Relaxed structures from a DFT study of a free-standing (110) film of 5 cation layers cut from polar orthorhombic (Pmn21) HfO2; indexed on a 3.4 × 5.1 × 3.8 Å cell, in-plane lattice relaxed, with areas as cut, bare

They can include metastable forms, forms that only their symmetry keeps from distorting, and reference structures, such as a clean host or a free molecule. Many lattices were held, and may come from another functional. Learned potentials proposed many of the starting structures, and made any amorphous part.

A film (20 Hf and 40 O atoms), relaxed in r2SCAN+rVV10 with the lattice free:
60
Lattice="6.9516 0.1998 0 3.315 6.1165 0 0 0 28" pbc="T T F"
O 3.417 0.22 7.023
O 8.551 3.378 7.023
O 6.726 0.216 7.153
O 4.908 3.174 7.153
Hf 1.563 1.116 7.91
Hf 5.03 1.211 7.929
Hf 3.212 4.169 7.929
Hf 6.697 4.274 7.91
O 6.855 2.334 8.604
O 5.037 5.292 8.604
O 3.163 2.101 8.791
O 8.296 5.259 8.791
O 5.147 1.282 10.039
O 3.329 4.24 10.039
O 1.407 1.019 10.24
O 6.54 4.178 10.24
Hf 3.23 2.141 10.866
Hf 8.363 5.299 10.866
Hf 6.73 2.256 10.974
Hf 4.912 5.214 10.974
O 3.416 0.217 11.565
O 8.55 3.376 11.565
O 4.802 3.109 11.827
O 9.935 6.267 11.827
O 6.833 2.319 13.085
O 5.015 5.277 13.085
O 3.05 2.03 13.357
O 8.183 5.188 13.357
Hf 6.704 0.201 13.912
Hf 4.885 3.159 13.912
Hf 3.254 0.117 14.088
Hf 8.387 3.275 14.088
O 5.089 1.246 14.643
O 3.271 4.205 14.643
O 1.306 0.957 14.915
O 6.439 4.115 14.915
O 3.337 0.167 16.173
O 8.47 3.325 16.173
O 4.723 3.059 16.436
O 9.856 6.217 16.436
Hf 1.409 1.02 17.026
Hf 6.542 4.178 17.026
Hf 4.909 1.135 17.134
Hf 3.091 4.093 17.134
O 6.732 2.257 17.76
O 4.914 5.215 17.761
O 2.992 1.994 17.961
O 8.125 5.152 17.961
O 4.976 1.174 19.209
O 3.158 4.133 19.209
O 1.284 0.943 19.396
O 6.417 4.101 19.396
Hf 3.109 2.065 20.071
Hf 6.575 2.161 20.09
Hf 4.757 5.12 20.09
Hf 8.243 5.223 20.071
O 3.231 0.102 20.847
O 8.365 3.26 20.847
O 4.722 3.056 20.977
O 9.856 6.214 20.977
